PtPbF6 (R-3)

PtPbF6 was modelled from PdPbF6 (R-3; itself a constructed crystal) by replacing Pd by Pt.

How was it computed?
The geometry is from r2SCAN (our DFT code, 500 eV cutoff) under symmetry constraints. Values from the hybrid HSE06 (VASP) and PBEsol (our DFT code) follow a separate relaxation.

Computing times, on virtual CPUs of a shared Intel Xeon server
Method | k-points | One run
r2SCAN (our DFT code) | 5×5×5 | 39 s on 1 CPU
PBEsol (our DFT code) | 5×5×5 | 26 s on 1 CPU
r2SCAN+rVV10 (our DFT code) | 5×5×5 | 25 s on 1 CPU
HSE06 (VASP) | 3×3×3 | not given
HSE12s (VASP) | 3×3×3 | not given
RPA@r2SCAN (VASP) | n/a | not given
One run is the wall time to compute the 8-atom cell from scratch, at fixed geometry with those k-points, plus any analysis of its bands, orbitals and charges, which differs between methods. Semilocal runs correct the energies, forces and stresses of HSE06 (VASP) and HSE12s (VASP) for a coarse k-mesh, and a single run's time leaves them out. The RPA's time for a cell covers about twenty starts of its program, on the primitive cell and several k-meshes, which count as one run.

Spin-orbit coupling is left out of the properties listed below, though the crystal holds Pb and Pt. The HSE06 k-mesh is coarse, which can put its gap about 0.05 eV off.

What does the calculation predict?
Property | Method and value
Band gap (eV) | r2SCAN gives 2.62, HSE06 gives 4.18, PBEsol gives 2.09
Formation energy (eV/atom) | r2SCAN gives −1.972, HSE06 gives −1.883, PBEsol gives −1.771
Volume per atom (Å³) | r2SCAN gives 15.75, HSE06 gives 17.70, PBEsol gives 16.34
Mean static permittivity | r2SCAN gives 9.1, PBEsol gives 8.7

In r2SCAN the gap is indirect; the valence edge is mainly F p and Pt d; the conduction edge is mainly Pt d and F p. In VASP, PBEsol gives a volume per atom of 15.96 Å³ (while in our DFT code it gives 16.34 Å³). LDA in the program Quantum ESPRESSO disagrees on the volume per atom, giving 14.44 Å³.

What is known of its stability?
At 0 K, r2SCAN finds no imaginary vibration at the zone centre, though the machine-learned potential PET-MAD-S 1.6 finds it unstable, with imaginary vibration in a supercell of 64 atoms (down to 37i cm⁻¹). The RPA's numerical error is about 5 meV per atom in a crystal with a clear gap and 15 in one without, or at times three times that, so it doesn't resolve smaller differences. In RPA@r2SCAN (VASP), at the r2SCAN geometry, this crystal's formation energy from the elements is −1.786 eV/atom.

Where are the atoms?
{"space_group": "R-3 (No. 148, hexagonal axes)", "abc_angstrom": [5.324, 5.324, 15.398], "angles": [90, 90, 120], "sites": [["F", "18f", 0.0227, 0.3916, 0.092], ["Pt", "3b", 0, 0, 0.5], ["Pb", "3a", 0, 0, 0]]}